Relaxed structures: I41/a BaMoO4(001) on Pm-3m CsPbCl3(100)

1 cell of BaMoO4(001) on 1 of CsPbCl3(100), with [010] along [010]; the film is strained by +0.7% and +0.7% in the plane and −1.6% along its normal. The learned potential PET-MAD placed the film on the substrate, for up to three pairs of terminations. DFT then relaxed up to 6 Å on each side of the interface, with the rest of the substrate held and the rest of the film rigid, and the same atoms of each slab alone.

The interface (6 Ba, 12 Cl, 4 Cs, 6 Mo, 24 O and 4 Pb atoms), relaxed in r2SCAN+rVV10:
56
Lattice="5.6251 0 0 0 5.6251 0 0 0 53.76" pbc="T T F"
Pb 2.801 2.806 7.212
Cl 5.622 2.8 7.605
Cl 2.805 5.62 7.605
Cl 2.81 2.803 9.887
Cs 5.623 5.618 9.934
Cl 2.813 0 12.758
Cl 0 2.813 12.758
Pb 2.813 2.813 12.758
Cs 0 0 15.57
Cl 2.813 2.813 15.57
Cl 2.813 0 18.383
Cl 0 2.813 18.383
Pb 2.813 2.813 18.383
Cs 0 0 21.195
Cl 2.813 2.813 21.195
Cl 2.835 0.017 23.908
Cl 0.012 2.848 23.891
Pb 2.822 2.826 24.032
Cs 0.038 0.066 26.344
Cl 2.769 2.724 26.871
O 4.948 1.269 29.135
O 0.801 4.512 29.128
Ba 2.866 2.88 29.991
Mo 0.059 0.074 30.187
O 1.378 0.876 31.098
O 4.362 4.891 31.086
O 1.314 3.648 32.148
O 4.426 2.117 32.15
Mo 0.059 2.881 33.144
Ba 2.872 0.067 33.17
O 0.821 1.629 34.147
O 4.926 4.135 34.146
O 3.63 1.627 35.254
O 2.112 4.136 35.256
Ba 0.057 0.067 36.253
Mo 2.869 2.879 36.255
O 1.612 2.119 37.252
O 4.123 3.64 37.253
O 4.124 0.829 38.359
O 1.613 4.932 38.365
Mo 2.871 0.068 39.36
Ba 0.058 2.879 39.362
O 2.113 1.323 40.361
O 3.634 4.442 40.361
O 4.925 1.324 41.471
O 0.818 4.439 41.469
Mo 0.059 0.068 42.467
Ba 2.87 2.882 42.467
O 1.335 0.816 43.45
O 4.407 4.946 43.451
O 4.377 2.072 44.584
O 1.363 3.689 44.584
Mo 0.057 2.882 45.515
Ba 2.869 0.07 45.581
O 0.846 1.673 46.509
O 4.892 4.093 46.507

The strained slab of I41/a BaMoO4(001) alone (6 Ba, 6 Mo and 24 O atoms), relaxed in r2SCAN+rVV10:
36
Lattice="5.6251 0 0 0 5.6251 0 0 0 30.72" pbc="T T F"
O 4.897 1.284 6.662
O 0.851 4.489 6.659
Ba 2.871 2.883 7.587
Mo 0.06 0.071 7.654
O 1.365 0.879 8.586
O 4.379 4.887 8.583
O 4.409 2.135 9.718
O 1.336 3.632 9.716
Ba 2.873 0.07 10.701
Mo 0.062 2.883 10.7
O 0.824 1.631 11.699
O 4.928 4.137 11.698
O 3.633 1.628 12.806
O 2.115 4.138 12.808
Ba 0.06 0.069 13.805
Mo 2.872 2.881 13.807
O 1.615 2.121 14.804
O 4.126 3.641 14.805
O 4.126 0.83 15.911
O 1.616 4.933 15.917
Mo 2.873 0.069 16.912
Ba 0.06 2.881 16.915
O 2.116 1.324 17.913
O 3.636 4.444 17.913
O 4.927 1.325 19.023
O 0.82 4.441 19.021
Mo 0.061 0.069 20.019
Ba 2.873 2.884 20.019
O 1.337 0.818 21.002
O 4.409 4.948 21.003
O 4.379 2.074 22.136
O 1.365 3.691 22.136
Ba 2.872 0.071 23.133
Mo 0.059 2.883 23.067
O 0.849 1.674 24.061
O 4.895 4.095 24.059

The interface (6 Ba, 12 Cl, 4 Cs, 6 Mo, 24 O and 4 Pb atoms), relaxed in r2SCAN+rVV10:
56
Lattice="5.6251 0 0 0 5.6251 0 0 0 53.76" pbc="T T F"
Cl 2.775 2.801 7.135
Cs 5.617 5.624 7.68
Pb 2.801 2.815 9.906
Cl 2.793 0.001 10.04
Cl 5.617 2.798 10.044
Cs 0 0 12.831
Cl 2.813 2.813 12.831
Cl 2.813 0 15.644
Cl 0 2.813 15.644
Pb 2.813 2.813 15.644
Cs 0 0 18.456
Cl 2.813 2.813 18.456
Cl 2.813 0 21.269
Cl 0 2.813 21.269
Pb 2.813 2.813 21.269
Cs 0.021 5.621 23.998
Cl 2.8 2.815 24.097
Cl 2.837 0.002 26.208
Cl 0.013 2.823 26.928
Pb 2.824 2.81 26.857
O 2.165 1.296 29.202
O 3.476 4.326 29.205
Ba 0.013 2.817 30.104
Mo 2.824 0.001 30.194
O 4.176 0.724 31.114
O 1.476 4.906 31.123
O 1.561 2.076 32.247
O 4.089 3.557 32.246
Mo 2.824 2.818 33.248
Ba 0.01 0.005 33.255
O 3.585 1.566 34.245
O 2.064 4.072 34.244
O 0.769 1.563 35.352
O 4.876 4.073 35.354
Ba 2.821 0.004 36.351
Mo 0.008 2.816 36.352
O 4.376 2.056 37.35
O 1.262 3.577 37.351
O 1.262 0.765 38.457
O 4.377 4.868 38.463
Mo 0.009 0.004 39.458
Ba 2.822 2.816 39.46
O 4.877 1.259 40.459
O 0.772 4.379 40.459
O 2.064 1.26 41.569
O 3.582 4.376 41.566
Mo 2.822 0.004 42.565
Ba 0.009 2.819 42.565
O 4.098 0.753 43.548
O 1.545 4.883 43.548
O 1.515 2.009 44.682
O 4.127 3.626 44.682
Mo 2.82 2.818 45.613
Ba 0.008 0.007 45.678
O 3.61 1.609 46.607
O 2.031 4.03 46.604
